Relaxed structures: Li4SrAs2

In Li4SrAs2, one As atom in 14 was replaced by Si, S or Bi. All runs used one cell of 49 atoms, in which the atoms and the lattice relaxed.

Li4SrAs2 (R-3m), relaxed in r2SCAN:
{"group": "R-3m", "cell": {"a": 4.401, "c": 24.047}, "sites": [["As", "6c", 0, 0, 0.2465], ["Li", "6c", 0, 0, 0.1375], ["Li", "6c", 0, 0, 0.4294], ["Sr", "3a", 0, 0, 0]]}

Si substituting for As in Li4SrAs2 (R-3m), 1 in 14, spin-polarized, relaxed in r2SCAN:
{"group": "R3", "cell": {"a": 11.646, "c": 24.133}, "sites": [["As", "3a", 0, 0, 0.818], ["As", "9b", 0.0472, 0.2371, 0.9915], ["As", "9b", 0.0478, 0.2389, 0.4857], ["As", "9b", 0.142, 0.7141, 0.8172], ["As", "9b", 0.1433, 0.7135, 0.325], ["Li", "3a", 0, 0, 0.0011], ["Li", "3a", 0, 0, 0.1438], ["Li", "3a", 0, 0, 0.434], ["Li", "3a", 0, 0, 0.7091], ["Li", "9b", 0.0469, 0.2383, 0.6676], ["Li", "9b", 0.0471, 0.2359, 0.3762], ["Li", "9b", 0.0471, 0.2371, 0.1006], ["Li", "9b", 0.0476, 0.2382, 0.8086], ["Li", "9b", 0.1415, 0.7146, 0.0011], ["Li", "9b", 0.1429, 0.7141, 0.4339], ["Li", "9b", 0.1432, 0.7148, 0.7088], ["Li", "9b", 0.1438, 0.7143, 0.1406], ["Si", "3a", 0, 0, 0.3247], ["Sr", "3a", 0, 0, 0.5712], ["Sr", "9b", 0.0478, 0.2378, 0.2381], ["Sr", "9b", 0.1423, 0.714, 0.5711]]}

Si substituting for As in Li4SrAs2 (R-3m), 1 in 14, spin-polarized, relaxed in PBEsol:
{"group": "R3", "cell": {"a": 11.562, "c": 23.84}, "sites": [["As", "3a", 0, 0, 0.467], ["As", "9b", 0.0468, 0.8099, 0.6279], ["As", "9b", 0.0475, 0.8086, 0.1346], ["As", "9b", 0.1422, 0.4278, 0.4661], ["As", "9b", 0.1433, 0.4294, 0.9615], ["Li", "3a", 0, 0, 0.1425], ["Li", "3a", 0, 0, 0.2838], ["Li", "3a", 0, 0, 0.5767], ["Li", "3a", 0, 0, 0.8517], ["Li", "9b", 0.0476, 0.8097, 0.5185], ["Li", "9b", 0.0476, 0.8105, 0.8129], ["Li", "9b", 0.0479, 0.8097, 0.2436], ["Li", "9b", 0.0479, 0.8085, 0.9506], ["Li", "9b", 0.142, 0.4284, 0.2836], ["Li", "9b", 0.1427, 0.4285, 0.1444], ["Li", "9b", 0.1433, 0.4297, 0.8518], ["Li", "9b", 0.1445, 0.4307, 0.5762], ["Si", "3a", 0, 0, 0.9616], ["Sr", "3a", 0, 0, 0.7145], ["Sr", "9b", 0.0474, 0.8089, 0.3813], ["Sr", "9b", 0.1432, 0.4286, 0.7143]]}

S substituting for As in Li4SrAs2 (R-3m), 1 in 14, spin-polarized, relaxed in r2SCAN:
{"group": "R3", "cell": {"a": 11.585, "c": 24.087}, "sites": [["As", "3a", 0, 0, 0.6103], ["As", "9b", 0.0478, 0.8105, 0.2764], ["As", "9b", 0.0518, 0.8102, 0.7703], ["As", "9b", 0.1417, 0.4257, 0.1037], ["As", "9b", 0.1437, 0.4298, 0.6116], ["Li", "3a", 0, 0, 0.2871], ["Li", "3a", 0, 0, 0.4269], ["Li", "3a", 0, 0, 0.7186], ["Li", "3a", 0, 0, 0.9966], ["Li", "9b", 0.0457, 0.807, 0.3854], ["Li", "9b", 0.0464, 0.8145, 0.0932], ["Li", "9b", 0.0467, 0.8094, 0.6612], ["Li", "9b", 0.0476, 0.8086, 0.9537], ["Li", "9b", 0.131, 0.4142, 0.718], ["Li", "9b", 0.1426, 0.4287, 0.2872], ["Li", "9b", 0.1443, 0.4299, 0.9949], ["Li", "9b", 0.147, 0.4285, 0.4287], ["S", "3a", 0, 0, 0.1036], ["Sr", "3a", 0, 0, 0.8582], ["Sr", "9b", 0.0455, 0.808, 0.5239], ["Sr", "9b", 0.1405, 0.4256, 0.8582]]}

S substituting for As in Li4SrAs2 (R-3m), 1 in 14, spin-polarized, relaxed in PBEsol:
{"group": "R3", "cell": {"a": 11.502, "c": 23.803}, "sites": [["As", "3a", 0, 0, 0.3904], ["As", "9b", 0.0471, 0.2368, 0.0557], ["As", "9b", 0.0494, 0.2409, 0.5623], ["As", "9b", 0.1435, 0.7184, 0.8957], ["As", "9b", 0.1438, 0.7144, 0.3909], ["Li", "3a", 0, 0, 0.0032], ["Li", "3a", 0, 0, 0.2815], ["Li", "3a", 0, 0, 0.5737], ["Li", "3a", 0, 0, 0.712], ["Li", "9b", 0.0473, 0.238, 0.3787], ["Li", "9b", 0.0477, 0.2371, 0.6717], ["Li", "9b", 0.0497, 0.2506, 0.9484], ["Li", "9b", 0.0516, 0.2382, 0.2389], ["Li", "9b", 0.1404, 0.7124, 0.2813], ["Li", "9b", 0.1419, 0.7143, 0.7126], ["Li", "9b", 0.1428, 0.7136, 0.0054], ["Li", "9b", 0.148, 0.7129, 0.5742], ["S", "3a", 0, 0, 0.8963], ["Sr", "3a", 0, 0, 0.142], ["Sr", "9b", 0.0481, 0.2407, 0.8085], ["Sr", "9b", 0.1415, 0.7124, 0.1428]]}

Bi substituting for As in Li4SrAs2 (R-3m), 1 in 14, relaxed in r2SCAN:
{"group": "R3", "cell": {"a": 11.724, "c": 24.183}, "sites": [["As", "3a", 0, 0, 0.3892], ["As", "9b", 0.0448, 0.2355, 0.5629], ["As", "9b", 0.0485, 0.2384, 0.0567], ["As", "9b", 0.1427, 0.7147, 0.3889], ["As", "9b", 0.144, 0.7129, 0.8962], ["Bi", "3a", 0, 0, 0.8954], ["Li", "3a", 0, 0, 0.0105], ["Li", "3a", 0, 0, 0.2804], ["Li", "3a", 0, 0, 0.5717], ["Li", "3a", 0, 0, 0.7177], ["Li", "9b", 0.0468, 0.2378, 0.3794], ["Li", "9b", 0.0478, 0.2349, 0.6717], ["Li", "9b", 0.0478, 0.2372, 0.2382], ["Li", "9b", 0.049, 0.2446, 0.9482], ["Li", "9b", 0.1331, 0.7172, 0.573], ["Li", "9b", 0.1419, 0.7119, 0.0051], ["Li", "9b", 0.1426, 0.7143, 0.7124], ["Li", "9b", 0.148, 0.7185, 0.2805], ["Sr", "3a", 0, 0, 0.1436], ["Sr", "9b", 0.0494, 0.2458, 0.8083], ["Sr", "9b", 0.1427, 0.7135, 0.1424]]}

Bi substituting for As in Li4SrAs2 (R-3m), 1 in 14, relaxed in PBEsol:
{"group": "R3", "cell": {"a": 11.642, "c": 23.892}, "sites": [["As", "3a", 0, 0, 0.3898], ["As", "9b", 0.0448, 0.2356, 0.5623], ["As", "9b", 0.0487, 0.2384, 0.0572], ["As", "9b", 0.1426, 0.7147, 0.3896], ["As", "9b", 0.144, 0.713, 0.8957], ["Bi", "3a", 0, 0, 0.8946], ["Li", "3a", 0, 0, 0.0104], ["Li", "3a", 0, 0, 0.2804], ["Li", "3a", 0, 0, 0.5728], ["Li", "3a", 0, 0, 0.7178], ["Li", "9b", 0.0468, 0.2378, 0.3785], ["Li", "9b", 0.0476, 0.2346, 0.6717], ["Li", "9b", 0.0478, 0.2371, 0.2389], ["Li", "9b", 0.049, 0.2448, 0.9481], ["Li", "9b", 0.1332, 0.7172, 0.5739], ["Li", "9b", 0.1419, 0.7121, 0.0051], ["Li", "9b", 0.1427, 0.7145, 0.7114], ["Li", "9b", 0.1478, 0.7184, 0.2805], ["Sr", "3a", 0, 0, 0.1435], ["Sr", "9b", 0.0495, 0.2465, 0.8082], ["Sr", "9b", 0.1426, 0.7132, 0.1424]]}
